Relaxed point defects in B3P (Pa-3)

Each is one defect in a periodic cell, named by the atoms that it adds and removes. Nearby atoms may have rearranged, and its site needn't be the most stable one. Unless it was free, the lattice is the bulk crystal's, which may come from another functional.

One B vacancy (B47P16, charge +1, atomic moments summing to 1.2 μB), loosely relaxed in r2SCAN:
63
Lattice="7.2433 7.2433 0 7.2433 0 -7.2433 0 7.2433 -7.2433" pbc="T T T"
B 10.595 10.626 -13.315
B 7.478 7.231 -13.227
P 7.882 6.642 -11.479
P 10.219 10.218 -11.498
B 7.433 4.818 -11.146
B 9.696 6.996 -11.053
B 10.665 8.414 -11.105
B 8.414 10.629 -11.063
B 4.803 7.483 -10.653
B 13.309 11.133 -10.676
B 7.029 9.698 -10.628
B 11.074 13.298 -10.628
P 6.602 7.896 -10.196
P 11.502 11.497 -10.229
B 7.495 3.852 -9.716
B 3.366 7.416 -9.713
B 10.623 7.434 -9.685
B 7.479 11.065 -9.69
B 7.013 7.456 -8.398
B 11.114 11.058 -8.421
P 7.893 4.291 -7.912
P 2.933 7.796 -7.903
P 10.262 7.852 -7.87
P 7.902 11.294 -7.89
B 7.45 6.076 -7.492
B 3.344 9.642 -7.498
B 10.702 9.667 -7.482
B 9.68 3.862 -7.447
B 1.078 7.478 -7.429
B 8.44 7.477 -7.41
B 9.701 11.085 -7.427
B 4.762 10.528 -7.059
B 7.029 1.289 -6.968
B 4.8 3.388 -7.049
B 11.083 4.736 -7.005
B 3.817 4.787 -6.993
B 6.071 6.985 -7.045
B 13.409 7.036 -7.048
B 7.06 8.4 -6.968
P 6.609 3.091 -6.603
P 11.572 6.538 -6.619
P 4.254 6.591 -6.6
P 6.568 10.187 -6.58
B 3.391 3.405 -6.064
B 7.488 7.023 -6.051
B 6.992 3.461 -4.787
B 3.867 7.038 -4.792
B 11.165 7.021 -4.807
B 6.983 10.691 -4.808
P 2.985 2.973 -4.265
P 7.892 6.61 -4.242
B 3.435 1.16 -3.891
B 9.713 6.984 -3.859
B 1.174 3.394 -3.844
B 7.441 4.812 -3.845
B 6.057 3.874 -3.42
B 3.82 6.061 -3.367
B 4.794 7.489 -3.428
B 7.046 9.726 -3.392
P 4.246 4.247 -2.984
P 6.595 7.929 -3.007
B 3.848 3.768 -1.187
B 6.958 7.679 -1.18

One B vacancy (B47P16, charge -1), loosely relaxed in r2SCAN:
63
Lattice="7.2433 7.2433 0 7.2433 0 -7.2433 0 7.2433 -7.2433" pbc="T T T"
B 7.464 6.971 -13.578
B 10.648 10.705 -13.309
P 7.888 6.477 -11.687
P 10.235 10.218 -11.51
B 7.445 4.701 -11.135
B 9.683 6.951 -11.137
B 10.666 8.394 -11.133
B 8.423 10.597 -11.055
B 4.788 7.467 -10.682
B 7.055 9.653 -10.662
B 13.317 11.049 -10.638
B 11.052 13.303 -10.607
P 6.626 7.817 -10.327
P 11.502 11.489 -10.216
B 7.51 3.79 -9.67
B 3.37 7.45 -9.678
B 10.56 7.421 -9.717
B 7.499 11.003 -9.653
B 7 7.42 -8.469
B 11.089 11.079 -8.41
P 7.923 4.292 -7.883
P 10.192 7.903 -7.898
P 2.983 7.968 -7.875
P 7.857 11.485 -7.837
B 7.458 6.076 -7.522
B 8.39 7.514 -7.456
B 3.49 9.748 -7.49
B 10.686 9.699 -7.493
B 9.736 3.921 -7.43
B 1.181 7.803 -7.401
B 9.657 11.09 -7.442
B 6.056 6.963 -7.095
B 4.791 3.43 -7.042
B 3.77 4.809 -6.999
B 11.125 4.852 -6.991
B 13.211 7.33 -6.96
B 6.998 8.395 -7.03
B 4.841 10.667 -7.022
B 7.041 1.343 -6.942
P 6.597 3.108 -6.594
P 4.241 6.613 -6.628
P 11.492 6.691 -6.601
P 6.629 10.191 -6.604
B 3.363 3.422 -6.071
B 7.462 7.026 -6.089
B 7.001 3.445 -4.793
B 3.907 7.035 -4.804
B 11.069 7.041 -4.79
B 6.988 10.527 -4.754
P 2.988 2.963 -4.255
P 7.862 6.585 -4.252
B 3.423 1.163 -3.862
B 1.172 3.291 -3.79
B 7.454 4.771 -3.84
B 9.672 6.989 -3.798
B 6.085 3.843 -3.411
B 3.805 6.046 -3.391
B 4.788 7.452 -3.388
B 7.045 9.608 -3.267
P 4.275 4.25 -2.984
P 6.612 7.755 -2.854
B 3.912 3.871 -1.162
B 7.055 7.35 -0.966

One B vacancy (B47P16, charge -3), loosely relaxed in r2SCAN:
63
Lattice="7.2433 7.2433 0 7.2433 0 -7.2433 0 7.2433 -7.2433" pbc="T T T"
B 7.487 7.009 -13.358
B 10.626 10.671 -13.322
P 7.878 6.608 -11.585
P 10.222 10.223 -11.515
B 7.455 4.806 -11.127
B 9.682 6.99 -11.08
B 10.66 8.413 -11.122
B 8.41 10.601 -11.069
B 13.327 11.117 -10.669
B 4.785 7.495 -10.649
B 7.04 9.677 -10.629
B 11.057 13.32 -10.603
P 6.598 7.877 -10.208
P 11.51 11.505 -10.221
B 7.502 3.835 -9.695
B 10.597 7.446 -9.696
B 3.355 7.451 -9.676
B 7.515 11.026 -9.666
B 6.974 7.467 -8.402
B 11.106 11.064 -8.412
P 7.887 4.276 -7.883
P 2.934 7.898 -7.867
P 10.22 7.879 -7.873
P 7.864 11.562 -7.871
B 7.453 6.079 -7.503
B 3.443 9.7 -7.496
B 10.684 9.683 -7.493
B 9.66 11.088 -7.463
B 9.703 3.886 -7.444
B 1.148 7.496 -7.437
B 8.4 7.509 -7.447
B 13.329 6.989 -7.063
B 7.033 1.184 -6.99
B 4.804 3.38 -7.042
B 3.805 4.789 -6.998
B 11.078 4.816 -6.989
B 6.067 6.979 -7.028
B 7.018 8.41 -6.961
B 4.816 10.63 -7.042
P 6.597 2.951 -6.605
P 4.248 6.604 -6.613
P 11.572 6.622 -6.596
P 6.644 10.241 -6.632
B 3.363 3.418 -6.084
B 7.495 7.021 -6.065
B 6.99 3.417 -4.809
B 3.871 7.042 -4.796
B 11.111 7.041 -4.789
B 7.003 10.665 -4.804
P 2.983 2.982 -4.266
P 7.869 6.598 -4.251
B 3.414 1.169 -3.864
B 7.447 4.78 -3.867
B 1.173 3.376 -3.823
B 9.681 6.992 -3.813
B 6.09 3.867 -3.417
B 3.826 6.082 -3.37
B 4.796 7.507 -3.418
B 7.049 9.685 -3.367
P 4.282 4.275 -2.977
P 6.594 7.896 -2.903
B 3.886 3.841 -1.164
B 6.984 7.378 -1.145

One B vacancy (B47P16, charge -2, atomic moments summing to 0.5 μB), loosely relaxed in r2SCAN:
63
Lattice="7.2433 7.2433 0 7.2433 0 -7.2433 0 7.2433 -7.2433" pbc="T T T"
B 7.48 6.963 -13.447
B 10.636 10.687 -13.317
P 7.883 6.558 -11.617
P 10.229 10.221 -11.513
B 7.451 4.762 -11.132
B 9.685 6.973 -11.098
B 10.666 8.404 -11.125
B 8.415 10.601 -11.066
B 4.787 7.482 -10.666
B 13.322 11.09 -10.657
B 7.045 9.666 -10.646
B 11.054 13.313 -10.606
P 6.611 7.851 -10.256
P 11.504 11.497 -10.221
B 7.505 3.816 -9.685
B 10.587 7.435 -9.703
B 3.363 7.452 -9.677
B 7.507 11.014 -9.664
B 6.983 7.444 -8.427
B 11.1 11.07 -8.412
P 7.9 4.279 -7.879
P 2.957 7.935 -7.871
P 10.206 7.888 -7.881
P 7.861 11.519 -7.86
B 7.453 6.075 -7.508
B 3.468 9.725 -7.495
B 10.687 9.69 -7.494
B 9.66 11.087 -7.454
B 9.718 3.902 -7.438
B 8.394 7.509 -7.448
B 1.164 7.643 -7.425
B 6.06 6.969 -7.054
B 7.038 1.245 -6.971
B 4.8 3.403 -7.043
B 3.79 4.798 -7
B 11.098 4.834 -6.99
B 13.267 7.153 -7.004
B 7.008 8.401 -6.988
B 4.828 10.65 -7.033
P 6.603 3.022 -6.608
P 4.239 6.61 -6.621
P 11.527 6.657 -6.598
P 6.639 10.221 -6.621
B 3.365 3.419 -6.078
B 7.479 7.022 -6.072
B 6.994 3.428 -4.805
B 3.885 7.038 -4.799
B 11.087 7.043 -4.789
B 6.997 10.611 -4.785
P 2.986 2.977 -4.26
P 7.861 6.598 -4.244
B 3.418 1.168 -3.863
B 7.448 4.777 -3.858
B 1.172 3.342 -3.81
B 9.675 6.992 -3.803
B 6.087 3.856 -3.417
B 3.822 6.067 -3.377
B 4.796 7.483 -3.409
B 7.047 9.655 -3.33
P 4.277 4.261 -2.983
P 6.606 7.837 -2.892
B 3.898 3.857 -1.164
B 7.023 7.342 -1.079

One P vacancy (B48P15, charge +1), loosely relaxed in r2SCAN:
63
Lattice="7.2433 7.2433 0 7.2433 0 -7.2433 0 7.2433 -7.2433" pbc="T T T"
B 7.459 7.002 -13.354
B 10.494 10.541 -13.219
P 7.865 6.594 -11.543
B 10.555 8.503 -11.238
B 8.515 10.514 -11.189
B 7.452 4.795 -11.133
B 9.658 7.028 -11.109
B 4.81 7.499 -10.692
B 7.115 9.648 -10.654
B 13.325 11.092 -10.681
B 11.05 13.322 -10.647
P 6.617 7.864 -10.246
P 11.615 11.615 -10.115
B 7.5 3.807 -9.682
B 3.358 7.448 -9.703
B 10.576 7.58 -9.746
B 7.653 11.005 -9.74
B 6.985 7.428 -8.436
B 11.09 11.043 -8.407
P 7.859 4.243 -7.875
P 2.946 7.862 -7.903
P 10.201 7.886 -7.897
P 7.887 11.469 -7.899
B 7.427 6.053 -7.507
B 1.137 7.456 -7.482
B 8.401 7.477 -7.462
B 3.383 9.651 -7.456
B 7.414 13.277 -7.542
B 9.644 3.83 -7.38
B 10.659 9.678 -7.447
B 9.682 11.106 -7.396
B 13.281 6.948 -7.082
B 6.057 6.98 -7.065
B 7.011 1.134 -7.031
B 4.792 3.349 -7.036
B 3.807 4.8 -6.992
B 7.03 8.397 -7.007
B 4.749 10.572 -6.905
B 11.006 4.744 -6.836
P 6.595 2.946 -6.626
P 4.246 6.609 -6.635
P 11.475 6.584 -6.609
P 6.599 10.197 -6.595
B 7.484 7.022 -6.09
B 3.393 3.433 -6.034
B 7.031 3.388 -4.835
B 3.837 7.101 -4.849
B 11.117 7.09 -4.815
B 7.041 10.663 -4.803
P 7.895 6.598 -4.289
P 3.044 3.045 -4.196
B 3.448 1.21 -3.86
B 7.577 4.754 -3.917
B 1.211 3.401 -3.798
B 9.689 7.041 -3.835
B 4.754 7.644 -3.488
B 6.187 3.87 -3.418
B 3.829 6.179 -3.386
B 7.092 9.684 -3.373
P 6.592 7.889 -3.019
P 4.344 4.337 -2.902
B 6.952 7.415 -1.213
B 3.868 3.819 -1.062

One P vacancy (B48P15, charge -1), loosely relaxed in r2SCAN:
63
Lattice="7.2433 7.2433 0 7.2433 0 -7.2433 0 7.2433 -7.2433" pbc="T T T"
B 7.456 6.989 -13.362
B 10.438 10.486 -13.168
P 7.855 6.574 -11.54
B 10.437 8.559 -11.285
B 8.545 10.403 -11.271
B 7.472 4.783 -11.109
B 9.641 7.025 -11.118
B 4.799 7.525 -10.666
B 7.114 9.633 -10.666
B 13.34 11.138 -10.627
B 11.109 13.321 -10.597
P 11.521 11.495 -10.255
P 6.608 7.859 -10.244
B 10.55 7.628 -9.767
B 7.7 10.977 -9.776
B 7.548 3.818 -9.691
B 3.385 7.46 -9.699
B 6.99 7.434 -8.429
B 11.143 11.106 -8.424
P 7.866 4.242 -7.877
P 2.955 7.861 -7.906
P 10.208 7.918 -7.896
P 7.908 11.456 -7.922
B 7.412 13.268 -7.561
B 7.434 6.059 -7.502
B 1.132 7.452 -7.493
B 8.406 7.491 -7.456
B 10.662 9.712 -7.455
B 9.638 3.821 -7.353
B 3.368 9.65 -7.446
B 9.706 11.112 -7.415
B 13.274 6.934 -7.084
B 6.061 6.989 -7.055
B 7.001 1.127 -7.038
B 4.792 3.385 -7.044
B 3.827 4.8 -6.969
B 7.034 8.403 -6.995
B 4.731 10.564 -6.869
B 10.991 4.722 -6.789
P 6.58 2.945 -6.635
P 4.243 6.611 -6.621
P 11.464 6.574 -6.582
P 6.599 10.206 -6.571
B 7.495 7.023 -6.083
B 3.4 3.45 -6.028
B 7.019 3.364 -4.842
B 3.814 7.137 -4.849
B 11.113 7.089 -4.787
B 7.05 10.656 -4.779
P 7.92 6.583 -4.284
P 3.046 3.04 -4.212
B 7.627 4.711 -3.934
B 3.451 1.226 -3.849
B 1.237 3.392 -3.8
B 9.713 7.038 -3.825
B 4.712 7.696 -3.502
B 6.202 3.859 -3.427
B 3.814 6.204 -3.385
B 7.092 9.697 -3.377
P 6.573 7.903 -3.032
P 4.345 4.348 -2.898
B 6.936 7.412 -1.222
B 3.862 3.82 -1.04

One P vacancy (B48P15, charge -3), loosely relaxed in r2SCAN:
63
Lattice="7.2433 7.2433 0 7.2433 0 -7.2433 0 7.2433 -7.2433" pbc="T T T"
B 7.467 6.989 -13.359
B 10.623 10.668 -13.354
P 7.82 6.544 -11.531
B 7.437 4.759 -11.126
B 9.572 6.983 -11.069
B 9.983 8.655 -11.031
B 8.659 9.995 -11.045
B 4.766 7.497 -10.64
B 7.027 9.579 -10.593
B 13.313 11.106 -10.644
B 11.087 13.298 -10.597
P 11.493 11.471 -10.254
P 6.545 7.824 -10.196
B 7.522 3.811 -9.705
B 3.354 7.436 -9.7
B 10.467 7.592 -9.702
B 7.722 10.9 -9.746
B 6.955 7.415 -8.389
B 11.189 11.138 -8.396
P 7.911 4.253 -7.903
P 2.958 7.914 -7.921
P 10.182 7.942 -7.88
P 7.941 11.449 -7.917
B 7.432 13.278 -7.561
B 9.738 3.914 -7.522
B 7.426 6.051 -7.49
B 1.142 7.478 -7.497
B 3.429 9.73 -7.54
B 10.685 9.733 -7.46
B 8.389 7.494 -7.425
B 9.744 11.141 -7.414
B 13.289 6.962 -7.066
B 4.818 10.639 -7.091
B 7.017 1.135 -7.033
B 4.832 3.409 -6.988
B 11.086 4.804 -6.99
B 6.04 6.987 -6.993
B 7.021 8.39 -6.965
B 3.845 4.833 -6.918
P 6.649 2.944 -6.594
P 11.488 6.606 -6.59
P 6.613 10.212 -6.604
P 4.204 6.684 -6.546
B 7.481 6.98 -6.055
B 3.403 3.433 -6.029
B 7.227 3.246 -4.8
B 11.117 7.048 -4.779
B 3.701 7.343 -4.798
B 7.017 10.633 -4.791
P 7.924 6.487 -4.275
P 3.036 3.026 -4.228
B 3.431 1.198 -3.859
B 7.754 4.592 -3.911
B 1.213 3.376 -3.818
B 9.694 7.011 -3.836
B 6.254 3.819 -3.471
B 4.604 7.776 -3.457
B 3.777 6.24 -3.404
B 7.07 9.672 -3.386
P 4.419 4.413 -3.054
P 6.487 7.903 -3.009
B 3.95 3.903 -1.221
B 6.926 7.419 -1.216

One P vacancy (B48P15, charge -2, atomic moments summing to 0.6 μB), loosely relaxed in r2SCAN:
63
Lattice="7.2433 7.2433 0 7.2433 0 -7.2433 0 7.2433 -7.2433" pbc="T T T"
B 7.469 7 -13.353
B 10.625 10.69 -13.384
P 7.809 6.552 -11.518
B 7.424 4.762 -11.122
B 9.575 6.978 -11.046
B 10.039 8.653 -11.028
B 8.666 10.018 -11.007
B 4.766 7.478 -10.661
B 13.298 11.104 -10.651
B 7.04 9.575 -10.586
B 11.072 13.284 -10.605
P 11.468 11.452 -10.268
P 6.551 7.813 -10.202
B 7.506 3.807 -9.703
B 3.359 7.432 -9.707
B 10.488 7.566 -9.696
B 7.71 10.902 -9.723
B 6.961 7.407 -8.389
B 11.184 11.135 -8.4
P 7.897 4.248 -7.9
P 2.968 7.911 -7.923
P 10.198 7.93 -7.856
P 7.935 11.455 -7.903
B 3.439 9.736 -7.58
B 7.433 13.283 -7.552
B 9.731 3.907 -7.53
B 7.418 6.047 -7.479
B 1.151 7.48 -7.487
B 10.694 9.738 -7.454
B 8.393 7.486 -7.411
B 9.742 11.139 -7.409
B 13.294 6.974 -7.074
B 4.817 10.642 -7.091
B 7.03 1.145 -7.036
B 4.837 3.418 -6.999
B 11.084 4.818 -7.039
B 6.039 6.995 -6.998
B 7.032 8.394 -6.967
B 3.842 4.837 -6.927
P 6.657 2.951 -6.588
P 11.486 6.617 -6.609
P 4.198 6.691 -6.556
P 6.617 10.216 -6.601
B 3.41 3.45 -6.028
B 7.476 6.987 -6.048
B 7.229 3.26 -4.789
B 11.097 7.047 -4.792
B 3.696 7.331 -4.794
B 7.011 10.638 -4.79
P 7.902 6.512 -4.253
P 3.033 3.022 -4.234
B 3.432 1.197 -3.865
B 7.74 4.599 -3.886
B 1.208 3.382 -3.814
B 9.685 7.019 -3.83
B 6.251 3.808 -3.455
B 4.609 7.763 -3.461
B 3.774 6.224 -3.405
B 7.07 9.674 -3.388
P 4.395 4.375 -3.058
P 6.516 7.892 -3.018
B 3.947 3.893 -1.244
B 6.944 7.42 -1.215

One interstitial B atom (B49P16, charge +1), loosely relaxed in r2SCAN:
65
Lattice="7.2433 7.2433 0 7.2433 0 -7.2433 0 7.2433 -7.2433" pbc="T T T"
B 10.601 10.463 -13.354
B 7.442 7.126 -13.289
P 7.862 6.634 -11.497
P 10.211 10.179 -11.495
B 7.428 4.82 -11.116
B 9.675 6.98 -11.055
B 10.654 8.39 -11.096
B 8.398 10.623 -11.079
B 4.813 7.466 -10.752
B 13.297 11.121 -10.689
B 11.066 13.277 -10.675
B 7.035 9.708 -10.586
P 6.594 7.89 -10.212
P 11.494 11.487 -10.247
B 3.413 7.389 -9.763
B 7.453 3.843 -9.695
B 10.594 7.423 -9.682
B 7.497 11.106 -9.689
B 6.967 7.448 -8.392
B 11.083 11.068 -8.428
P 3.496 7.807 -7.975
P 7.787 4.259 -7.871
P 10.204 7.882 -7.894
P 7.904 11.616 -7.901
B 3.897 9.485 -7.582
B 9.561 3.681 -7.483
B 7.463 6.081 -7.464
B 10.631 9.692 -7.495
B 9.659 11.131 -7.457
B 7.536 13.472 -7.481
B 8.413 7.502 -7.438
B 1.024 7.964 -7.315
B 2.237 9.161 -7.294
B 4.731 3.398 -7.041
B 10.9 4.682 -7.021
B 3.775 4.782 -6.991
B 13.247 6.945 -7.049
B 6.105 6.971 -6.985
B 7.041 8.44 -6.992
B 4.84 10.7 -7.044
B 6.703 1.203 -6.911
P 6.479 3.023 -6.554
P 11.418 6.514 -6.643
P 6.655 10.296 -6.621
P 4.331 6.508 -6.515
B 3.314 3.412 -6.078
B 7.521 7.073 -6.045
B 6.958 3.442 -4.777
B 3.863 7.024 -4.763
B 11.091 7 -4.841
B 6.998 10.699 -4.803
P 2.962 2.968 -4.266
P 7.868 6.621 -4.235
B 3.424 1.15 -3.913
B 7.428 4.813 -3.871
B 1.161 3.389 -3.805
B 9.682 6.976 -3.832
B 6.064 3.881 -3.4
B 4.784 7.479 -3.396
B 7.027 9.71 -3.39
B 3.801 6.053 -3.348
P 4.251 4.242 -2.996
P 6.587 7.918 -2.963
B 3.868 3.781 -1.191
B 6.962 7.56 -1.134

One interstitial B atom (B49P16, charge +3), loosely relaxed in r2SCAN:
65
Lattice="7.2433 7.2433 0 7.2433 0 -7.2433 0 7.2433 -7.2433" pbc="T T T"
B 7.503 7.007 -13.264
B 10.639 10.639 -13.22
P 7.895 6.598 -11.452
P 10.222 10.207 -11.42
B 7.43 4.795 -11.102
B 10.678 8.402 -11.073
B 9.698 6.982 -11.028
B 8.409 10.624 -11.035
B 4.809 7.481 -10.674
B 13.297 11.109 -10.65
B 7.041 9.694 -10.591
B 11.067 13.292 -10.623
P 6.604 7.891 -10.208
P 11.506 11.504 -10.194
B 7.47 3.823 -9.685
B 3.384 7.42 -9.726
B 10.615 7.428 -9.658
B 7.484 11.078 -9.67
B 6.991 7.456 -8.402
B 11.102 11.064 -8.395
P 7.794 4.306 -7.891
P 3.138 7.727 -7.902
P 10.209 7.893 -7.878
P 7.886 11.504 -7.87
B 7.466 6.103 -7.473
B 3.423 9.597 -7.5
B 10.648 9.684 -7.472
B 7.5 13.343 -7.472
B 9.575 3.732 -7.431
B 1.271 7.501 -7.429
B 8.418 7.514 -7.419
B 9.684 11.11 -7.404
B 8.987 1.924 -7.247
B 7.211 1.296 -6.982
B 4.767 3.337 -7.029
B 10.984 4.741 -6.975
B 3.826 4.771 -6.957
B 6.088 6.992 -7.017
B 13.363 7.08 -7.023
B 7.045 8.426 -6.978
B 4.763 10.569 -7.016
P 6.564 3.069 -6.555
P 11.477 6.627 -6.602
P 6.599 10.226 -6.574
P 4.334 6.53 -6.501
B 3.353 3.401 -6.04
B 7.5 7.06 -6.041
B 6.986 3.441 -4.757
B 11.118 7.032 -4.786
B 6.976 10.668 -4.773
B 3.885 7.026 -4.741
P 2.963 2.965 -4.243
P 7.88 6.606 -4.242
B 3.423 1.166 -3.872
B 1.162 3.371 -3.805
B 7.432 4.808 -3.844
B 9.69 6.981 -3.826
B 6.06 3.868 -3.386
B 4.801 7.473 -3.37
B 7.034 9.692 -3.354
B 3.813 6.051 -3.322
P 4.242 4.237 -2.973
P 6.615 7.884 -2.984
B 3.841 3.785 -1.16
B 7.015 7.439 -1.181

One interstitial B atom (B49P16, charge -1), loosely relaxed in r2SCAN:
65
Lattice="7.2433 7.2433 0 7.2433 0 -7.2433 0 7.2433 -7.2433" pbc="T T T"
B 9.706 10.538 -13.432
B 7.456 7.03 -13.318
B 11.308 10.407 -13.106
P 10.169 10.154 -11.602
P 7.847 6.579 -11.518
B 7.394 4.779 -11.176
B 10.573 8.367 -11.115
B 9.65 6.93 -11.049
B 8.417 10.655 -11.003
B 13.245 11.115 -10.749
B 4.767 7.503 -10.648
B 7.055 9.701 -10.619
B 11.049 13.305 -10.562
P 6.589 7.892 -10.236
P 11.5 11.496 -10.187
B 7.382 3.823 -9.774
B 10.573 7.408 -9.68
B 3.349 7.451 -9.665
B 7.438 11.095 -9.67
B 6.973 7.445 -8.43
B 11.175 11.058 -8.383
P 7.777 4.27 -8.015
P 10.214 7.848 -7.861
P 2.959 7.869 -7.851
P 7.947 11.524 -7.913
B 9.562 3.864 -7.69
B 7.399 6.066 -7.524
B 10.673 9.672 -7.472
B 9.732 11.112 -7.463
B 7.434 13.307 -7.504
B 1.134 7.489 -7.44
B 8.398 7.47 -7.449
B 3.394 9.69 -7.385
B 4.923 10.619 -7.215
B 6.998 1.158 -6.985
B 4.806 3.346 -6.996
B 3.841 4.767 -6.956
B 13.274 6.938 -7.042
B 6.045 7.012 -7.044
B 7.046 8.414 -7.018
B 10.951 4.622 -6.856
P 6.677 10.248 -6.698
P 6.615 2.983 -6.59
P 11.449 6.516 -6.56
P 4.243 6.586 -6.584
B 3.365 3.398 -6.052
B 7.472 7.024 -6.081
B 6.944 10.657 -4.863
B 6.985 3.439 -4.774
B 3.836 7.004 -4.776
B 11.085 7.023 -4.76
P 2.934 2.969 -4.253
P 7.858 6.601 -4.257
B 3.386 1.17 -3.854
B 1.117 3.36 -3.861
B 7.434 4.799 -3.868
B 9.667 6.99 -3.792
B 6.048 3.877 -3.396
B 4.739 7.478 -3.42
B 6.971 9.689 -3.433
B 3.788 6.036 -3.35
P 4.239 4.236 -2.97
P 6.552 7.884 -2.995
B 3.832 3.811 -1.175
B 6.947 7.447 -1.174

One interstitial P atom (B48P17, charge +1, atomic moments summing to 1.1 μB), loosely relaxed in r2SCAN:
65
Lattice="7.2433 7.2433 0 7.2433 0 -7.2433 0 7.2433 -7.2433" pbc="T T T"
B 7.463 6.977 -13.258
B 10.653 10.679 -13.312
P 8.591 8.617 -13.108
P 10.257 10.247 -11.482
P 7.886 6.536 -11.432
B 7.442 4.749 -11.069
B 10.693 8.417 -11.088
B 9.71 6.971 -11.039
B 8.425 10.645 -11.046
B 4.826 7.493 -10.704
B 7.054 9.705 -10.608
B 13.318 11.077 -10.638
B 11.097 13.311 -10.649
P 6.615 7.89 -10.22
P 11.521 11.515 -10.217
B 7.502 3.78 -9.667
B 3.42 7.437 -9.734
B 10.629 7.441 -9.679
B 7.486 11.084 -9.681
B 6.999 7.452 -8.413
B 11.082 11.097 -8.422
P 7.895 4.268 -7.876
P 3.064 7.879 -7.947
P 10.229 7.9 -7.883
P 7.871 11.495 -7.873
B 7.454 6.077 -7.496
B 1.236 7.458 -7.495
B 3.458 9.703 -7.517
B 10.651 9.715 -7.497
B 7.443 13.306 -7.499
B 9.711 3.873 -7.439
B 8.425 7.499 -7.44
B 9.67 11.13 -7.44
B 4.753 3.423 -7.056
B 13.312 6.989 -7.052
B 6.986 1.231 -7.03
B 3.783 4.823 -6.996
B 11.087 4.804 -7.008
B 6.08 6.993 -7.042
B 7.052 8.419 -6.991
B 4.818 10.625 -7.049
P 6.535 3.062 -6.608
P 4.272 6.608 -6.598
P 11.5 6.615 -6.621
P 6.612 10.223 -6.588
B 3.349 3.439 -6.07
B 7.502 7.044 -6.069
B 6.975 3.451 -4.785
B 3.883 7.044 -4.783
B 11.137 7.048 -4.82
B 6.998 10.645 -4.774
P 2.988 2.981 -4.264
P 7.907 6.604 -4.266
B 3.448 1.176 -3.9
B 7.449 4.811 -3.864
B 1.181 3.344 -3.802
B 9.719 6.995 -3.84
B 6.069 3.882 -3.408
B 3.842 6.06 -3.362
B 4.813 7.473 -3.406
B 7.053 9.664 -3.355
P 4.264 4.258 -2.986
P 6.622 7.863 -2.99
B 3.887 3.838 -1.182
B 6.999 7.435 -1.18

One interstitial P atom (B48P17, charge +3), loosely relaxed in r2SCAN:
65
Lattice="7.2433 7.2433 0 7.2433 0 -7.2433 0 7.2433 -7.2433" pbc="T T T"
B 7.455 7.005 -13.271
B 10.645 10.679 -13.282
P 8.626 8.689 -13.107
P 7.875 6.563 -11.413
P 10.284 10.275 -11.447
B 7.445 4.762 -11.11
B 10.69 8.437 -11.095
B 9.694 6.995 -11.047
B 8.446 10.642 -11.043
B 4.809 7.501 -10.677
B 7.051 9.692 -10.605
B 13.323 11.095 -10.648
B 11.087 13.313 -10.63
P 6.595 7.895 -10.201
P 11.54 11.531 -10.198
B 7.512 3.809 -9.686
B 3.38 7.439 -9.728
B 10.618 7.445 -9.688
B 7.496 11.071 -9.688
B 7 7.452 -8.409
B 11.105 11.081 -8.417
P 7.897 4.29 -7.898
P 3.083 7.86 -7.925
P 10.216 7.9 -7.891
P 7.881 11.481 -7.871
B 7.453 6.082 -7.496
B 1.225 7.445 -7.485
B 3.447 9.682 -7.488
B 10.651 9.699 -7.5
B 7.439 13.297 -7.486
B 9.692 3.877 -7.437
B 8.425 7.499 -7.438
B 9.69 11.122 -7.432
B 7.003 1.221 -7.055
B 13.298 7 -7.061
B 4.762 3.372 -7.049
B 3.818 4.8 -6.981
B 11.071 4.795 -6.992
B 6.083 6.994 -7.042
B 7.055 8.419 -6.99
B 4.806 10.614 -7.041
P 6.567 3.086 -6.62
P 4.293 6.585 -6.591
P 11.48 6.618 -6.614
P 6.602 10.21 -6.581
B 3.358 3.421 -6.064
B 7.502 7.044 -6.069
B 7.001 3.44 -4.796
B 3.885 7.043 -4.796
B 11.133 7.049 -4.803
B 6.993 10.644 -4.784
P 2.98 2.971 -4.269
P 7.91 6.593 -4.277
B 3.432 1.177 -3.891
B 7.454 4.802 -3.873
B 1.183 3.354 -3.818
B 9.708 6.989 -3.842
B 6.07 3.867 -3.422
B 3.821 6.06 -3.379
B 4.804 7.482 -3.42
B 7.058 9.677 -3.361
P 4.253 4.247 -2.995
P 6.622 7.87 -3.016
B 3.865 3.816 -1.18
B 7.007 7.43 -1.203

One interstitial P atom (B48P17, charge -1), loosely relaxed in r2SCAN:
65
Lattice="7.2433 7.2433 0 7.2433 0 -7.2433 0 7.2433 -7.2433" pbc="T T T"
B 10.648 10.671 -13.337
B 7.49 7.004 -13.208
P 8.565 8.6 -13.123
P 10.224 10.213 -11.519
P 7.892 6.507 -11.443
B 10.692 8.395 -11.096
B 8.406 10.638 -11.052
B 7.434 4.732 -11.029
B 9.717 6.944 -11.04
B 4.847 7.48 -10.739
B 11.109 13.304 -10.678
B 7.052 9.708 -10.61
B 13.309 11.051 -10.628
P 6.636 7.877 -10.237
P 11.502 11.498 -10.237
B 7.486 3.746 -9.651
B 3.465 7.428 -9.748
B 10.63 7.44 -9.682
B 7.478 11.094 -9.673
B 6.996 7.45 -8.415
B 11.052 11.111 -8.431
P 3.058 7.884 -7.979
P 7.88 4.245 -7.859
P 10.239 7.902 -7.885
P 7.854 11.542 -7.874
B 9.715 3.866 -7.45
B 7.457 6.071 -7.499
B 1.284 7.496 -7.46
B 3.464 9.707 -7.549
B 10.646 9.729 -7.498
B 7.469 13.337 -7.484
B 8.425 7.497 -7.443
B 9.64 11.136 -7.449
B 4.736 3.477 -7.066
B 4.818 10.626 -7.054
B 7 1.279 -6.973
B 3.74 4.846 -7.013
B 11.09 4.811 -7.02
B 6.08 6.983 -7.039
B 13.343 7.002 -7.022
B 7.047 8.414 -6.99
P 6.496 3.06 -6.601
P 4.255 6.626 -6.613
P 11.546 6.612 -6.637
P 6.615 10.23 -6.591
B 3.332 3.456 -6.079
B 7.505 7.038 -6.068
B 6.949 3.454 -4.782
B 3.885 7.036 -4.78
B 11.142 7.04 -4.847
B 6.996 10.642 -4.763
P 2.986 2.981 -4.264
P 7.905 6.609 -4.252
B 3.465 1.168 -3.918
B 7.45 4.811 -3.862
B 1.171 3.325 -3.787
B 9.732 6.995 -3.845
B 6.069 3.887 -3.398
B 3.859 6.058 -3.356
B 4.825 7.462 -3.398
B 7.042 9.641 -3.35
P 4.277 4.269 -2.978
P 6.625 7.845 -2.937
B 3.895 3.851 -1.187
B 7.015 7.459 -1.14
